CdGa4S7 (C2/c)

CdGa4S7 was built from CdGa4O7 (C2/c; itself a constructed crystal) by replacing O by S.

r2SCAN: meta-GGA DFT (VASP), gave the structure
HSE06: hybrid DFT (VASP), at the r2SCAN geometry
PBEsol: plane-wave DFT (VASP), relaxed for itself
MACE-MPA-0: machine-learned potential, relaxed for itself

Computing times, on virtual CPUs of a shared Intel Xeon server
Method | k-points | One run
r2SCAN (VASP) | 2×2×3 | 5 min on 4 CPUs
PBEsol (VASP) | 2×2×3 | 6 min on 2 CPUs
mBJ (VASP) | 2×2×3 | 8 min on 4 CPUs
TM (VASP) | 2×2×3 | 55 min on 2 CPUs
B3PW91 (VASP) | 1×1×2 | 3 min on 8 CPUs
HSE06 (VASP) | 1×1×2 | 2.2 min on 8 CPUs
MACE-MPA-0 | n/a | under 1 s on 1 CPU
One run is the wall time to compute the 24-atom cell from scratch, at fixed geometry with those k-points, plus any analysis of its bands, orbitals and charges, which differs between methods.

A machine-learned potential finds that this structure, once disturbed, distorts and gains at least 12 meV per atom. The formation energy's elemental references include the S8 molecule.

data_CdGa4S7
_symmetry_space_group_name_H-M 'C2/c'
_symmetry_Int_Tables_number 15
_cell_length_a 15.725
_cell_length_b 10.771
_cell_length_c 6.649
_cell_angle_alpha 90
_cell_angle_beta 102.11
_cell_angle_gamma 90
loop_
_atom_site_label
_atom_site_fract_x
_atom_site_fract_y
_atom_site_fract_z
S1 0 0.5384 0.25
S2 0.116 0.088 0.6264
S3 0.1164 0.2479 0.1107
S4 0.3086 0.088 0.3945
Ga1 0.126 0.4341 0.2639
Ga2 0.1569 0.0836 0.3193
Cd1 0 0.222 0.75

Cd has 5 S at 2.58 to 2.71 Å; Ga has 4 S at 2.24 to 2.33 Å.

Property | r2SCAN | HSE06 | PBEsol | MACE-MPA-0
Band gap (eV) | 1.45 | 2.13 | 0.98 | n/a
Formation energy (eV/atom) | −0.783 | n/a | −0.635 | −0.640
Volume per atom (Å³) | 22.94 | n/a | 22.48 | 23.66
Bulk modulus (GPa) | n/a | n/a | n/a | 45
Harmonic-mean electron mass (m_e) | 0.200 | n/a | 0.170 | n/a

In r2SCAN the gap is direct; the valence edge is mainly S p; the conduction edge is mainly Ga s and S s.

At 0 K, MACE-MPA-0 finds it unstable, with imaginary vibration at the zone centre (down to 26i cm⁻¹).